Relaxed surfaces of BaSiAg2Se4 (I-42m)

Miller indices refer to the conventional cell with roughly a = 7.1 Å, c = 8.2 Å. A slab's termination, or an adsorbate's site, needn't be the most stable one. Unless it was free, the lattice is the bulk crystal's, which may come from another functional.

A (100) slab with CO added as an adsorbate (6 Ag, 3 Ba, 1 C, 1 O, 12 Se and 3 Si atoms), relaxed in r2SCAN with the first 14 atoms held:
26
Lattice="7.0962 0 0 0 8.3601 0 0 0 25.5573" pbc="T T F"
Se 5.849 2.76 6.533
Se 1.248 5.6 6.533
Si 0 4.18 7.783
Ag 3.761 2.763 8.05
Ag 3.335 5.597 8.05
Ba 0 0 8.073
Se 1.396 2.925 9.168
Se 5.7 5.436 9.168
Se 4.879 1.283 10.198
Se 2.218 7.077 10.198
Si 3.548 0 11.529
Ag 0 2.09 11.529
Ba 3.548 4.18 11.529
Ag 0 6.27 11.529
Se 2.203 1.307 12.835
Se 4.893 7.048 12.83
Se 5.718 2.941 13.877
Se 1.407 5.445 13.898
Ba 7.06 0.006 14.992
Ag 3.359 2.737 14.996
Ag 3.776 5.588 15.006
Si 0.017 4.184 15.274
Se 1.273 2.764 16.522
Se 5.849 5.577 16.54
C 5.257 1.089 17.333
O 4.77 1.495 18.262

A (100) slab (6 Ag, 3 Ba, 12 Se and 3 Si atoms), relaxed in r2SCAN with the first 14 atoms held:
24
Lattice="7.0962 0 0 0 8.3601 0 0 0 25.5573" pbc="T T F"
Se 5.849 2.76 6.533
Se 1.248 5.6 6.533
Si 0 4.18 7.783
Ag 3.761 2.763 8.05
Ag 3.335 5.597 8.05
Ba 0 0 8.073
Se 1.396 2.925 9.168
Se 5.7 5.436 9.168
Se 4.879 1.283 10.198
Se 2.218 7.077 10.198
Si 3.548 0 11.529
Ag 0 2.09 11.529
Ba 3.548 4.18 11.529
Ag 0 6.27 11.529
Se 2.203 1.31 12.831
Se 4.895 7.055 12.832
Se 5.696 2.931 13.894
Se 1.399 5.435 13.892
Ba 0.001 0.006 14.97
Ag 3.326 2.769 15.004
Ag 3.767 5.597 15.001
Si 7.095 4.183 15.279
Se 1.244 2.758 16.527
Se 5.85 5.608 16.525
